Relaxed structures from a DFT study of these cases:
- tricarbonyl(trimethylenemethane)ruthenium adsorbed on a full inhibitor layer of pyridine (bound by pyridine + H* → C5H6N*; 1.4 per nm²) on amorphous TiO2 with 4.1 OH per nm²
- the reaction O-H* + Ru(tmm)(CO)3 → O-Ru(CO)3(tmm·H)* (Ru(tmm)(CO)3 = tricarbonyl(trimethylenemethane)ruthenium) at a full inhibitor layer of pyridine (bound by pyridine + H* → C5H6N*; 1.4 per nm²) on amorphous TiO2 with 4.1 OH per nm²
- the reaction Ru(tmm)(CO)3 → Ru(tmm)(CO)2* + CO (Ru(tmm)(CO)3 = tricarbonyl(trimethylenemethane)ruthenium) at a full inhibitor layer of pyridine (bound by pyridine + H* → C5H6N*; 1.4 per nm²) on amorphous TiO2 with 4.1 OH per nm²
- the reaction [C5H6N]* + Ru(tmm)(CO)3 → [C5H6N]Ru(tmm)(CO)2* + CO (Ru(tmm)(CO)3 = tricarbonyl(trimethylenemethane)ruthenium) at a full inhibitor layer of pyridine (bound by pyridine + H* → C5H6N*; 1.4 per nm²) on amorphous TiO2 with 4.1 OH per nm²
- tricarbonyl(trimethylenemethane)ruthenium adsorbed on a full inhibitor layer of pyridine (bound by pyridine + H* → C5H6N*; 1.4 per nm²), less one molecule per cell, on amorphous TiO2 with 4.1 OH per nm²
- the reaction O-H* + Ru(tmm)(CO)3 → O-Ru(CO)3(tmm·H)* (Ru(tmm)(CO)3 = tricarbonyl(trimethylenemethane)ruthenium) at a full inhibitor layer of pyridine (bound by pyridine + H* → C5H6N*; 1.4 per nm²), less one molecule per cell, on amorphous TiO2 with 4.1 OH per nm²
- the reaction Ru(tmm)(CO)3 → Ru(tmm)(CO)2* + CO (Ru(tmm)(CO)3 = tricarbonyl(trimethylenemethane)ruthenium) at a full inhibitor layer of pyridine (bound by pyridine + H* → C5H6N*; 1.4 per nm²), less one molecule per cell, on amorphous TiO2 with 4.1 OH per nm²
- the reaction [C5H6N]* + Ru(tmm)(CO)3 → [C5H6N]Ru(tmm)(CO)2* + CO (Ru(tmm)(CO)3 = tricarbonyl(trimethylenemethane)ruthenium) at a full inhibitor layer of pyridine (bound by pyridine + H* → C5H6N*; 1.4 per nm²), less one molecule per cell, on amorphous TiO2 with 4.1 OH per nm²

They can include metastable forms and reference structures, such as a clean host or a free molecule. Learned potentials proposed many of the starting structures, and made any amorphous part.

A slab (C10H16N2O75Ti36), relaxed in r2SCAN+rVV10 with the first 47 atoms held:
139
Lattice="13 0 0 -6.5 11.2583 0 0 0 27.5" pbc="T T F"
O 7.145 3.862 6
O -3.152 5.491 6.403
O 4.19 3.112 6.476
O 3.922 0.177 6.751
Ti 8.773 4.061 6.781
O -2.293 8.465 6.923
O 9.6 2.466 7.042
Ti 5.65 3.967 7.069
Ti -2.344 6.75 7.476
Ti 3.905 1.723 7.724
O 5.365 5.664 7.66
Ti -2.189 10.043 7.885
O -0.652 6.258 7.987
Ti 9.406 1.253 8.396
O 8.118 4.448 8.43
O 4.618 8.38 8.356
O 4.009 11.092 8.418
O 5.609 2.754 8.466
O 7.615 0.843 8.588
O 2.293 1.978 8.579
O -0.467 9.516 8.633
O -3.709 9.711 8.83
Ti 5.281 6.845 9.042
O 4.681 0.531 9.054
O -3.212 6.684 9.059
O 7.301 7.459 9.077
O 1.489 4.777 9.332
O 6.505 10.214 9.357
Ti 4.756 9.804 9.48
Ti 6.247 1.338 9.596
Ti 8.244 5.801 9.605
Ti 0.101 5.889 9.558
Ti -5.105 9.102 9.731
O 9.809 2.031 9.945
O 3.756 6.204 9.909
Ti 1.299 1.832 10.098
Ti 0.307 9.35 10.187
O 2.165 9.78 10.227
O -0.526 1.768 10.281
O 6.402 5.481 10.282
O 0.693 7.411 10.531
Ti 2.87 4.807 10.566
O -1.097 5.112 10.661
O 4.293 3.589 10.766
O 5.373 8.192 10.752
O -0.17 11.157 10.923
O 1.778 0.325 10.963
O 6.779 2.573 11.086
Ti 10.99 1.44 11.213
O 8.904 5.061 11.164
O 1.798 3.086 11.326
O -1.387 8.996 11.283
O 4.388 10.729 11.275
Ti 5.805 4.261 11.443
O -4.386 8.795 11.436
Ti -2.448 4.978 11.848
Ti 2.676 10.13 11.956
O 10.702 3.096 12.139
O 1.998 5.459 12.118
O 8.784 0.741 12.156
Ti 1.535 7.269 12.276
Ti -2.834 8.606 12.346
O 4.691 5.586 12.386
Ti 5.068 7.512 12.364
O 3.139 8.135 12.355
O 0.947 9.368 12.423
O -2.456 6.791 12.549
Ti 2.145 0.072 12.715
Ti 7.466 1.838 12.678
Ti -0.722 10.383 12.658
O -2.691 10.609 12.793
O 6.804 7 12.97
O 11.837 1.222 13.115
Ti 1.854 3.449 13.185
O 6.332 3.9 13.332
O 6.289 0.728 13.492
O 2.167 1.664 13.512
O 5.406 8.93 13.555
O -5.617 10.349 13.611
O -2.236 4.779 13.815
O 0.6 6.936 13.781
Ti -1.464 3.015 13.885
O 0.274 3.588 14.001
Ti 7.275 8.369 14.013
O -1.139 9.076 13.957
O 3.379 10.466 14.039
Ti 5.391 10.816 13.98
O 8.391 2.624 14.14
O -3.82 8.207 14.068
Ti 4.758 4.932 14.199
O 3.242 3.988 14.27
Ti -2.977 6.463 14.424
O 4.338 6.653 14.698
H 7.099 0.459 15.001
Ti 7.47 4.17 15.045
O 8.469 5.649 15.021
Ti -0.175 7.928 15.047
O 10.798 2.496 15.431
O -1.776 7.008 15.6
O 1.113 9.128 15.574
O 5.717 11.102 15.622
O 7.808 0.463 15.676
O 5.835 4.585 15.708
O 6.729 8.079 15.723
Ti 2.618 10.128 15.655
Ti 9.083 1.94 15.806
H 1.62 1.914 15.968
Ti 4.966 7.641 16.095
C 2.288 1.111 16.244
H 4.098 2.24 16.24
H -5.83 11.081 16.169
C 3.652 1.266 16.398
N -4.78 11.166 16.402
O 3.778 8.946 16.457
O 8.181 3.264 16.557
C 4.421 0.15 16.71
H 10.841 0.308 16.666
C -4.062 10.073 16.705
H 5.497 0.239 16.811
O 9.866 0.38 16.788
O 0.521 6.919 16.767
H -4.62 9.147 16.776
C -2.697 10.172 16.873
H 1.437 7.048 17.028
H 0.156 6.006 17.095
H -2.133 9.278 17.104
H 5.354 5.688 17.309
O 4.948 6.543 17.534
H 1.359 3.714 17.607
N -0.458 4.675 17.64
H -2.34 5.495 17.724
C 0.314 3.613 17.883
C -1.752 4.616 17.964
C -0.175 2.45 18.456
H 0.486 1.61 18.632
C 10.68 3.5 18.56
C 11.482 2.395 18.806
H 9.625 3.499 18.798
H 11.065 1.499 19.247

A slab (C17H22N2O78RuTi36), relaxed in r2SCAN+rVV10 with the first 47 atoms held:
156
Lattice="13 0 0 -6.5 11.2583 0 0 0 30" pbc="T T F"
O 7.145 3.862 6
O -3.152 5.491 6.403
O 4.19 3.112 6.476
O 3.922 0.177 6.751
Ti 8.773 4.061 6.781
O -2.293 8.465 6.923
O 9.6 2.466 7.042
Ti 5.65 3.967 7.07
Ti -2.344 6.75 7.475
Ti 3.905 1.723 7.724
O 5.365 5.664 7.66
Ti -2.189 10.043 7.885
O -0.652 6.258 7.987
Ti 9.406 1.253 8.396
O 8.118 4.448 8.43
O 4.618 8.38 8.356
O 4.009 11.092 8.418
O 5.609 2.754 8.466
O 7.615 0.843 8.588
O 2.293 1.978 8.579
O -0.467 9.516 8.633
O -3.709 9.711 8.83
Ti 5.281 6.845 9.042
O 4.681 0.531 9.054
O -3.212 6.684 9.059
O 7.301 7.459 9.077
O 1.489 4.777 9.332
O 6.505 10.214 9.357
Ti 4.756 9.804 9.48
Ti 6.247 1.338 9.596
Ti 8.244 5.801 9.605
Ti 0.101 5.889 9.558
Ti -5.105 9.102 9.731
O 9.809 2.031 9.945
O 3.756 6.204 9.909
Ti 1.299 1.832 10.098
Ti 0.307 9.35 10.187
O 2.165 9.78 10.227
O -0.526 1.768 10.281
O 6.402 5.481 10.282
O 0.693 7.411 10.531
Ti 2.87 4.807 10.566
O -1.097 5.112 10.661
O 4.293 3.589 10.766
O 5.373 8.192 10.752
O -0.17 11.157 10.923
O 1.778 0.325 10.963
O 6.777 2.572 11.093
Ti 10.99 1.441 11.213
O 8.904 5.059 11.162
O 1.797 3.087 11.325
O -1.387 8.992 11.279
O 4.389 10.729 11.277
Ti 5.806 4.259 11.443
O -4.385 8.793 11.439
Ti -2.45 4.977 11.848
Ti 2.675 10.128 11.956
O 10.699 3.095 12.139
O 1.999 5.457 12.117
O 8.783 0.74 12.157
Ti 1.534 7.269 12.274
Ti -2.829 8.602 12.346
O 4.693 5.584 12.395
Ti 5.068 7.51 12.359
O 3.141 8.132 12.358
O 0.947 9.364 12.419
O -2.458 6.786 12.554
Ti 2.151 0.081 12.715
Ti 7.467 1.834 12.686
Ti -0.723 10.381 12.661
O -2.689 10.611 12.788
O 6.814 7.008 12.943
O 11.833 1.225 13.114
Ti 1.848 3.457 13.183
O 6.328 3.896 13.341
O 6.294 0.72 13.499
O 2.172 1.673 13.511
O 5.402 8.926 13.549
O -5.621 10.359 13.595
O -2.252 4.772 13.818
O 0.596 6.93 13.773
Ti -1.471 3.015 13.888
O -1.144 9.067 13.945
O 0.267 3.592 13.994
Ti 7.289 8.38 13.976
O 3.372 10.463 14.032
Ti 5.386 10.813 13.967
O -3.813 8.205 14.068
O 8.385 2.612 14.159
Ti 4.765 4.916 14.2
O 3.236 4.002 14.27
Ti -2.987 6.457 14.432
O 4.386 6.645 14.732
H 7.09 0.454 15.036
O 8.449 5.636 15.013
Ti -0.179 7.917 15.042
Ti 7.471 4.151 15.065
O 10.8 2.485 15.434
O 1.108 9.134 15.547
O -1.762 6.989 15.586
Ti 2.613 10.124 15.645
O 5.692 11.081 15.613
O 7.808 0.457 15.7
O 5.818 4.539 15.728
O 6.747 8.087 15.687
Ti 9.09 1.931 15.827
H 1.614 1.989 15.983
Ti 5.009 7.661 16.097
H -5.848 11.146 16.166
C 2.272 1.18 16.265
H 4.091 2.293 16.308
C 3.633 1.322 16.448
O 3.746 8.895 16.434
N -4.806 11.237 16.405
O 8.196 3.261 16.574
H 10.849 0.294 16.663
O 0.558 6.906 16.742
C -4.103 10.137 16.719
C 4.385 0.199 16.776
O 9.873 0.36 16.794
H -4.666 9.216 16.778
H 5.457 0.282 16.912
C -2.742 10.224 16.919
H 1.486 7.035 16.963
H 5.316 5.549 17.094
H 0.209 5.983 17.089
H -2.192 9.328 17.178
O 4.981 6.395 17.469
H 1.427 3.701 17.698
N -0.381 4.68 17.659
H -2.254 5.53 17.697
C 0.374 3.617 17.948
C -1.682 4.648 17.961
O -3.977 7.099 17.964
C 7.928 7.037 18.336
H 4.987 9.605 18.32
C -0.139 2.477 18.543
C 0.417 9.718 18.519
C 10.726 3.554 18.578
H 0.507 1.635 18.761
H 9.669 3.578 18.807
O 1.492 9.574 18.825
H 6.749 9.908 18.756
C 11.51 2.447 18.869
C 5.85 9.322 18.914
Ru 6.242 7.1 19.137
H 11.078 1.57 19.337
H 3.636 8.08 19.743
C 6.403 5.413 19.959
C 5.637 8.759 20.212
C 4.513 7.899 20.352
O 6.545 4.422 20.526
H 7.755 8.844 20.713
C 6.838 8.281 20.85
H 4.357 7.387 21.294
H 6.748 7.77 21.801

A slab (C16H22N2O77RuTi36), relaxed in r2SCAN+rVV10 with the first 47 atoms held:
154
Lattice="13 0 0 -6.5 11.2583 0 0 0 30" pbc="T T F"
O 7.145 3.862 6
O -3.152 5.491 6.403
O 4.19 3.112 6.476
O 3.922 0.177 6.751
Ti 8.773 4.061 6.781
O -2.293 8.465 6.923
O 9.6 2.466 7.042
Ti 5.65 3.967 7.07
Ti -2.344 6.75 7.475
Ti 3.905 1.723 7.724
O 5.365 5.664 7.66
Ti -2.189 10.043 7.885
O -0.652 6.258 7.987
Ti 9.406 1.253 8.396
O 8.118 4.448 8.43
O 4.618 8.38 8.356
O 4.009 11.092 8.418
O 5.609 2.754 8.466
O 7.615 0.843 8.588
O 2.293 1.978 8.579
O -0.467 9.516 8.633
O -3.709 9.711 8.83
Ti 5.281 6.845 9.042
O 4.681 0.531 9.054
O -3.212 6.684 9.059
O 7.301 7.459 9.077
O 1.489 4.777 9.332
O 6.505 10.214 9.357
Ti 4.756 9.804 9.48
Ti 6.247 1.338 9.596
Ti 8.244 5.801 9.605
Ti 0.101 5.889 9.558
Ti -5.105 9.102 9.731
O 9.809 2.031 9.945
O 3.756 6.204 9.909
Ti 1.299 1.832 10.098
Ti 0.307 9.35 10.187
O 2.165 9.78 10.227
O -0.526 1.768 10.281
O 6.402 5.481 10.282
O 0.693 7.411 10.531
Ti 2.87 4.807 10.566
O -1.097 5.112 10.661
O 4.293 3.589 10.766
O 5.373 8.192 10.752
O -0.17 11.157 10.923
O 1.778 0.325 10.963
O 6.783 2.573 11.085
Ti 10.989 1.437 11.216
O 8.903 5.057 11.162
O 1.8 3.083 11.324
O -1.384 8.997 11.267
O 4.395 10.72 11.29
Ti 5.81 4.254 11.433
O -4.374 8.808 11.437
Ti -2.45 4.974 11.847
Ti 2.666 10.139 11.955
O 8.786 0.757 12.142
O 10.703 3.093 12.136
O 2.002 5.458 12.117
Ti 1.541 7.269 12.272
O 3.142 8.145 12.349
Ti -2.812 8.604 12.341
O 4.701 5.59 12.375
Ti 5.059 7.5 12.367
O 0.945 9.372 12.421
O -2.455 6.785 12.546
Ti 2.135 0.053 12.705
Ti 7.472 1.847 12.684
Ti -0.721 10.39 12.659
O -2.69 10.619 12.784
O 6.815 7.042 12.909
O 11.813 1.213 13.125
Ti 1.84 3.431 13.182
O 6.33 3.897 13.328
O 6.294 0.732 13.491
O 2.127 1.639 13.507
O -5.677 10.322 13.542
O 5.332 8.851 13.723
O -2.249 4.772 13.816
O 0.612 6.95 13.776
Ti -1.473 3.004 13.888
O -1.156 9.055 13.918
O 0.262 3.588 13.993
Ti 7.319 8.384 13.976
O 3.328 10.484 14.026
Ti 5.355 10.789 13.979
O 8.391 2.636 14.149
O -3.795 8.214 14.065
Ti 4.749 4.901 14.187
O 3.243 3.948 14.252
Ti -2.975 6.457 14.423
O 4.31 6.615 14.671
H 7.063 0.515 15.03
Ti 7.467 4.179 15.047
O 8.444 5.665 14.985
Ti -0.185 7.925 15.044
O 10.798 2.493 15.441
O -1.769 7.001 15.593
O 1.038 9.181 15.585
Ti 2.555 10.165 15.641
O 5.689 11.056 15.613
O 7.776 0.513 15.7
O 5.815 4.575 15.703
O 6.815 8.094 15.688
Ti 9.08 1.966 15.83
H 1.611 1.724 15.929
Ti 4.994 7.792 15.878
C 2.288 0.944 16.245
H 4.083 2.093 16.225
H -5.8 10.906 16.221
C 3.647 1.12 16.414
O 3.714 8.955 16.388
N -4.766 10.996 16.442
O 8.193 3.307 16.563
H 10.815 0.31 16.681
O 0.574 6.87 16.695
C 4.421 0.029 16.796
O 9.841 0.385 16.794
C -4.043 9.926 16.811
H 5.493 0.14 16.918
H 1.493 7.008 16.949
H -4.59 8.999 16.916
H 5.356 5.729 17.009
H 0.222 5.94 17.023
C -2.684 10.053 17.006
O 5.021 6.599 17.314
H -2.12 9.178 17.303
H 1.369 3.579 17.462
N -0.387 4.644 17.569
C 0.333 3.54 17.785
H -2.21 5.58 17.75
C -1.665 4.667 17.957
H 5.235 9.852 18.078
C -0.194 2.415 18.399
O 8.929 6.953 18.363
H 0.421 1.539 18.561
C 10.732 3.591 18.591
C 7.799 7.016 18.612
C 11.481 2.444 18.816
C 5.935 9.515 18.835
H 6.907 9.997 18.845
H 9.694 3.66 18.889
Ru 6.029 7.272 19.152
H 11.042 1.581 19.302
H 3.484 8.543 19.254
C 5.854 5.613 20.021
C 4.209 8.289 20.019
C 5.428 9.022 20.077
O 5.774 4.64 20.632
H 3.828 7.831 20.923
C 6.435 8.441 20.93
H 7.415 8.903 20.957
H 6.12 7.973 21.855

A slab (C10H16N2O75Ti36), relaxed in r2SCAN+rVV10 with the first 47 atoms held:
139
Lattice="13 0 0 -6.5 11.2583 0 0 0 27.5" pbc="T T F"
O 7.145 3.862 6
O -3.152 5.491 6.403
O 4.19 3.112 6.476
O 3.922 0.177 6.751
Ti 8.773 4.061 6.781
O -2.293 8.465 6.923
O 9.6 2.466 7.042
Ti 5.65 3.967 7.069
Ti -2.344 6.75 7.476
Ti 3.905 1.723 7.724
O 5.365 5.664 7.66
Ti -2.189 10.043 7.885
O -0.652 6.258 7.987
Ti 9.406 1.253 8.396
O 8.118 4.448 8.43
O 4.618 8.38 8.356
O 4.009 11.092 8.418
O 5.609 2.754 8.466
O 7.615 0.843 8.588
O 2.293 1.978 8.579
O -0.467 9.516 8.633
O -3.709 9.711 8.83
Ti 5.281 6.845 9.042
O 4.681 0.531 9.054
O -3.212 6.684 9.059
O 7.301 7.459 9.077
O 1.489 4.777 9.332
O 6.505 10.214 9.357
Ti 4.756 9.804 9.48
Ti 6.247 1.338 9.596
Ti 8.244 5.801 9.605
Ti 0.101 5.889 9.558
Ti -5.105 9.102 9.731
O 9.809 2.031 9.945
O 3.756 6.204 9.909
Ti 1.299 1.832 10.098
Ti 0.307 9.35 10.187
O 2.165 9.78 10.227
O -0.526 1.768 10.281
O 6.402 5.481 10.282
O 0.693 7.411 10.531
Ti 2.87 4.807 10.566
O -1.097 5.112 10.661
O 4.293 3.589 10.766
O 5.373 8.192 10.752
O -0.17 11.157 10.923
O 1.778 0.325 10.963
O 6.788 2.581 11.073
Ti 10.988 1.413 11.198
O 8.89 5.04 11.154
O 1.799 3.078 11.334
O -1.355 8.982 11.341
O 4.399 10.72 11.268
Ti 5.81 4.262 11.444
O -4.432 8.734 11.433
Ti -2.454 4.946 11.82
Ti 2.685 10.085 11.965
O 10.67 3.059 12.134
O 1.994 5.45 12.127
O 8.796 0.71 12.157
Ti -2.873 8.578 12.293
O 4.703 5.599 12.395
Ti 1.48 7.267 12.364
Ti 5.071 7.528 12.373
O 3.138 8.131 12.406
O 0.946 9.38 12.429
O -2.456 6.774 12.491
Ti 2.195 0.135 12.721
Ti 7.499 1.836 12.655
Ti -0.719 10.419 12.663
O -2.688 10.573 12.757
O 6.827 6.989 12.963
O 11.928 1.243 13.07
Ti 1.893 3.479 13.182
O 6.35 3.913 13.332
O 6.287 0.777 13.463
O 5.488 8.947 13.54
O 2.26 1.715 13.554
O -5.535 10.378 13.588
Ti -1.441 2.992 13.846
O -2.183 4.757 13.763
O 0.573 6.977 13.847
Ti 7.349 8.379 13.948
O 0.303 3.634 14.021
O -3.727 8.22 14.036
O 3.504 10.506 14.02
Ti 5.47 10.843 13.956
O 8.414 2.601 14.133
Ti 4.804 4.961 14.207
O -1.021 9.361 14.191
O 3.22 4.11 14.295
Ti -2.928 6.432 14.375
O 4.431 6.682 14.743
H 7.168 0.348 14.995
Ti 7.502 4.14 15.044
O 8.523 5.594 14.997
Ti -0.177 8.16 15.203
H 0.554 5.014 15.273
O 10.826 2.532 15.412
O 1.523 8.894 15.428
O -1.668 6.865 15.485
O 7.9 0.352 15.64
Ti 2.801 10.091 15.648
O 5.808 11.185 15.581
O 5.87 4.577 15.717
O 6.904 8.107 15.681
Ti 9.109 1.895 15.789
H 2.463 6.215 15.863
H 0.758 0.039 16.08
Ti 5.166 7.673 16.109
H -4.008 9.664 16.234
N 1.763 0.334 16.34
N 0.683 5.248 16.269
H 1.097 2.272 16.384
C -3.736 10.701 16.392
C 1.974 1.646 16.493
O 4.062 9.016 16.49
O 8.202 3.198 16.554
C 1.774 5.932 16.649
C -2.441 11.126 16.621
H 10.92 0.37 16.705
C 3.244 2.129 16.732
H -1.11 4.313 16.689
H -1.64 10.396 16.668
O 9.945 0.414 16.805
C 4.3 1.227 16.789
H 3.41 3.192 16.832
H 5.311 1.584 16.953
O -0.463 8.496 17.045
C -0.275 4.852 17.121
H 5.523 5.716 17.336
H -1.254 8.034 17.341
O 5.13 6.577 17.564
C 1.948 6.242 17.983
H 2.837 6.781 18.279
C -0.145 5.143 18.46
C 0.976 5.846 18.893
H -0.919 4.829 19.146
H 1.089 6.091 19.941

A slab (C17H22N2O78RuTi36), relaxed in r2SCAN+rVV10 with the first 47 atoms held:
156
Lattice="13 0 0 -6.5 11.2583 0 0 0 30" pbc="T T F"
O 7.145 3.862 6
O -3.152 5.491 6.403
O 4.19 3.112 6.476
O 3.922 0.177 6.751
Ti 8.773 4.061 6.781
O -2.293 8.465 6.923
O 9.6 2.466 7.042
Ti 5.65 3.967 7.07
Ti -2.344 6.75 7.475
Ti 3.905 1.723 7.724
O 5.365 5.664 7.66
Ti -2.189 10.043 7.885
O -0.652 6.258 7.987
Ti 9.406 1.253 8.396
O 8.118 4.448 8.43
O 4.618 8.38 8.356
O 4.009 11.092 8.418
O 5.609 2.754 8.466
O 7.615 0.843 8.588
O 2.293 1.978 8.579
O -0.467 9.516 8.633
O -3.709 9.711 8.83
Ti 5.281 6.845 9.042
O 4.681 0.531 9.054
O -3.212 6.684 9.059
O 7.301 7.459 9.077
O 1.489 4.777 9.332
O 6.505 10.214 9.357
Ti 4.756 9.804 9.48
Ti 6.247 1.338 9.596
Ti 8.244 5.801 9.605
Ti 0.101 5.889 9.558
Ti -5.105 9.102 9.731
O 9.809 2.031 9.945
O 3.756 6.204 9.909
Ti 1.299 1.832 10.098
Ti 0.307 9.35 10.187
O 2.165 9.78 10.227
O -0.526 1.768 10.281
O 6.402 5.481 10.282
O 0.693 7.411 10.531
Ti 2.87 4.807 10.566
O -1.097 5.112 10.661
O 4.293 3.589 10.766
O 5.373 8.192 10.752
O -0.17 11.157 10.923
O 1.778 0.325 10.963
O 6.793 2.58 11.075
Ti 10.988 1.408 11.188
O 8.892 5.032 11.152
O 1.795 3.085 11.328
O -1.356 8.982 11.335
O 4.397 10.716 11.267
Ti 5.808 4.262 11.445
O -4.447 8.745 11.441
Ti -2.453 4.943 11.818
Ti 2.678 10.077 11.948
O 10.693 3.048 12.131
O 2.002 5.458 12.126
O 8.806 0.694 12.181
Ti -2.876 8.579 12.279
O 4.708 5.623 12.382
Ti 1.487 7.271 12.376
Ti 5.074 7.542 12.376
O 3.146 8.156 12.419
O 0.946 9.373 12.421
O -2.459 6.775 12.48
Ti 2.197 0.145 12.731
Ti 7.5 1.827 12.656
Ti -0.721 10.414 12.669
O -2.687 10.569 12.757
O 6.819 7.021 12.997
O 11.944 1.203 13.067
Ti 1.902 3.493 13.185
O 6.33 3.927 13.329
O 6.277 0.778 13.459
O 2.287 1.732 13.524
O 5.518 9.035 13.465
O -5.527 10.418 13.654
Ti -1.431 3.006 13.842
O -2.18 4.757 13.756
O 0.601 6.975 13.864
O 0.304 3.635 13.991
O -3.717 8.232 14.028
Ti 7.371 8.414 13.963
Ti 5.465 10.858 13.957
O 8.399 2.617 14.115
O 3.582 10.574 14.135
Ti 4.805 4.993 14.201
O -0.998 9.368 14.196
O 3.237 4.126 14.29
Ti -2.912 6.442 14.372
O 4.445 6.739 14.713
Ti 7.502 4.169 15.033
O 8.535 5.617 14.984
H 7.147 0.333 15.053
H 4.562 1.147 15.162
Ti -0.154 8.167 15.226
H 0.552 5.123 15.335
O 10.819 2.517 15.378
O 1.565 8.904 15.405
O -1.64 6.867 15.464
H -2.902 10.114 15.482
O 12.404 0.037 15.672
O 7.913 0.361 15.654
O 5.883 4.65 15.701
O 6.879 8.162 15.683
Ti 2.807 10.103 15.747
Ti 9.093 1.912 15.784
C 3.905 0.931 15.996
H 2.468 6.241 15.998
Ti 5.172 7.644 16.139
H -6.273 10.984 16.071
C -3.133 10.921 16.167
N 0.721 5.202 16.343
O 8.195 3.229 16.528
O 4.126 9.04 16.489
H -1.027 4.164 16.709
O 9.951 0.481 16.836
H 10.925 0.492 16.815
H 3.959 2.922 16.825
C 1.826 5.832 16.769
C 3.568 1.915 16.915
O -0.4 8.443 17.053
C -0.179 4.651 17.173
C -3.966 10.68 17.248
H 5.534 5.698 17.416
H -1.212 8.062 17.4
H -4.385 9.696 17.417
O 5.136 6.566 17.599
C 2.729 1.596 17.968
C 2.075 5.926 18.123
H 5.622 10.316 18.103
N 2.219 0.364 18.156
O 1.9 9.781 18.237
C 0.027 4.724 18.532
H 2.98 6.418 18.453
H 7.288 8.591 18.629
H 2.463 2.334 18.713
C 1.166 5.364 19.011
C 1.344 9.229 19.05
C 5.613 10.61 19.147
H -0.681 4.273 19.211
H 11.301 0.005 19.444
C 7.269 8.927 19.661
Ru -5.367 11.132 19.989
H 1.34 5.418 20.078
C 6.148 9.693 20.102
H 7.768 8.279 20.372
C 0.768 1.633 20.501
O 0.488 2.685 20.898
C -3.788 10.952 21.011
C 6.269 10.214 21.434
O -2.869 10.8 21.686
H 5.5 10.883 21.8
H 6.754 9.604 22.187

A slab (C16H22N2O77RuTi36), relaxed in r2SCAN+rVV10 with the first 47 atoms held:
154
Lattice="13 0 0 -6.5 11.2583 0 0 0 30" pbc="T T F"
O 7.145 3.862 6
O -3.152 5.491 6.403
O 4.19 3.112 6.476
O 3.922 0.177 6.751
Ti 8.773 4.061 6.781
O -2.293 8.465 6.923
O 9.6 2.466 7.042
Ti 5.65 3.967 7.07
Ti -2.344 6.75 7.475
Ti 3.905 1.723 7.724
O 5.365 5.664 7.66
Ti -2.189 10.043 7.885
O -0.652 6.258 7.987
Ti 9.406 1.253 8.396
O 8.118 4.448 8.43
O 4.618 8.38 8.356
O 4.009 11.092 8.418
O 5.609 2.754 8.466
O 7.615 0.843 8.588
O 2.293 1.978 8.579
O -0.467 9.516 8.633
O -3.709 9.711 8.83
Ti 5.281 6.845 9.042
O 4.681 0.531 9.054
O -3.212 6.684 9.059
O 7.301 7.459 9.077
O 1.489 4.777 9.332
O 6.505 10.214 9.357
Ti 4.756 9.804 9.48
Ti 6.247 1.338 9.596
Ti 8.244 5.801 9.605
Ti 0.101 5.889 9.558
Ti -5.105 9.102 9.731
O 9.809 2.031 9.945
O 3.756 6.204 9.909
Ti 1.299 1.832 10.098
Ti 0.307 9.35 10.187
O 2.165 9.78 10.227
O -0.526 1.768 10.281
O 6.402 5.481 10.282
O 0.693 7.411 10.531
Ti 2.87 4.807 10.566
O -1.097 5.112 10.661
O 4.293 3.589 10.766
O 5.373 8.192 10.752
O -0.17 11.157 10.923
O 1.778 0.325 10.963
O 6.797 2.589 11.067
Ti 10.986 1.407 11.186
O 8.902 5.038 11.154
O 1.795 3.089 11.323
O -1.347 8.974 11.349
O 4.398 10.719 11.26
Ti 5.807 4.263 11.446
O -4.447 8.722 11.436
Ti -2.447 4.941 11.827
Ti 2.677 10.085 11.957
O 10.695 3.047 12.136
O 1.992 5.458 12.127
O 8.806 0.707 12.167
Ti -2.877 8.57 12.277
O 4.7 5.614 12.385
Ti 1.48 7.273 12.379
Ti 5.067 7.534 12.366
O 3.14 8.139 12.41
O 0.95 9.376 12.429
O -2.44 6.767 12.497
Ti 7.508 1.849 12.649
Ti 2.209 0.147 12.73
Ti -0.726 10.419 12.678
O -2.686 10.553 12.749
O 6.811 7.005 13.002
O 11.94 1.198 13.072
Ti 1.896 3.497 13.177
O 6.336 3.923 13.329
O 6.283 0.797 13.443
O 5.52 9.029 13.433
O 2.308 1.739 13.512
O -5.524 10.41 13.623
O -2.185 4.745 13.78
Ti -1.444 2.991 13.851
O 0.598 6.98 13.882
Ti 7.373 8.409 13.948
Ti 5.474 10.84 13.931
O 0.294 3.597 13.981
O -3.717 8.222 14.023
O 3.562 10.526 14.043
O 8.415 2.629 14.115
Ti 4.803 4.994 14.204
O -0.976 9.414 14.232
O 3.233 4.127 14.288
Ti -2.909 6.445 14.383
O 4.432 6.732 14.725
H 7.213 0.356 14.862
Ti 7.511 4.171 15.036
O 8.538 5.623 14.999
Ti -0.156 8.184 15.241
H 0.442 5.408 15.297
H 4.519 2.128 15.44
O 10.823 2.455 15.395
O 1.571 8.895 15.417
O 7.925 0.352 15.533
O -1.628 6.874 15.47
O 5.895 4.659 15.698
O 6.838 8.197 15.659
Ti 2.823 10.093 15.67
O 5.843 11.196 15.664
Ti 9.091 1.894 15.788
H 2.427 6.323 16.007
H 2.145 2.467 16.143
Ti 5.158 7.636 16.149
C 4.075 1.505 16.206
H 6.303 10.523 16.188
N 0.692 5.249 16.279
O 8.198 3.215 16.531
O 4.107 9.031 16.481
H 5.83 0.295 16.577
C 2.755 1.695 16.593
H -1.057 4.187 16.58
C 1.847 5.76 16.728
C 4.794 0.491 16.816
O 9.803 0.4 16.902
C -0.15 4.543 17.049
H 10.742 0.362 17.139
O -0.346 8.4 17.089
H 5.578 5.699 17.414
H -1.115 7.92 17.417
C 2.203 0.858 17.543
H -3.381 8.028 17.522
O 5.197 6.569 17.623
H 7.919 7.401 17.816
C -2.329 10.953 17.762
H 1.172 0.973 17.851
C 2.219 5.55 18.041
N -3.612 11.112 18.121
C -4.198 7.876 18.222
H -1.784 10.154 18.239
C 0.181 4.305 18.364
H 3.159 5.961 18.386
O 5.595 10.462 18.677
C 1.379 4.81 18.862
C 6.686 10.171 18.945
H -0.494 3.733 18.985
H -1.915 8.575 19.492
Ru -4.586 9.71 19.473
C -3.921 7.748 19.616
H 1.655 4.627 19.893
H 6.994 7.37 20.093
C -2.8 8.479 20.112
C 7.914 7.813 20.456
C -4.603 10.849 20.973
H -2.621 8.491 21.18
H 8.05 7.808 21.531
O 1.878 0.244 21.922
